Relaxed structures from a DFT study of the gas-phase insertion Ti(CH3)Cl3 + SiH2 → Ti(SiH2Cl)(CH3)Cl2

They can include metastable forms and fragments. Learned potentials proposed many of the starting structures.

A free molecule (1 C, 3 Cl, 5 H, 1 Si and 1 Ti atoms, singlet), relaxed in ωB97X-D3(BJ):
11
pbc="F F F"
Ti 0.03 -0.53 1.104
C -1.495 -0.427 -0.199
H -1.964 0.554 -0.366
H -2.139 -1.004 0.517
H -1.416 -1.005 -1.13
Cl 1.061 -2.463 1.02
Cl -0.141 0.965 2.699
Si 1.167 0.752 -0.701
H 0.536 2.068 -0.967
H 1.276 -0.007 -1.972
Cl 3.085 1.096 -0.004

An intermediate (1 C, 3 Cl, 5 H, 1 Si and 1 Ti atoms, singlet), relaxed in ωB97X-D3(BJ):
11
pbc="F F F"
Ti 0.781 0.007 0.652
C 0.782 -0.46 -1.333
H 0.548 0.368 -2.017
H 0.224 -1.365 -1.61
H 1.871 -0.678 -1.394
Cl 1.976 1.858 0.674
Cl -0.9 0.747 2.445
Cl 1.264 -1.937 1.566
Si -1.631 0.412 0.459
H -2.241 1.684 0.003
H -2.675 -0.636 0.554
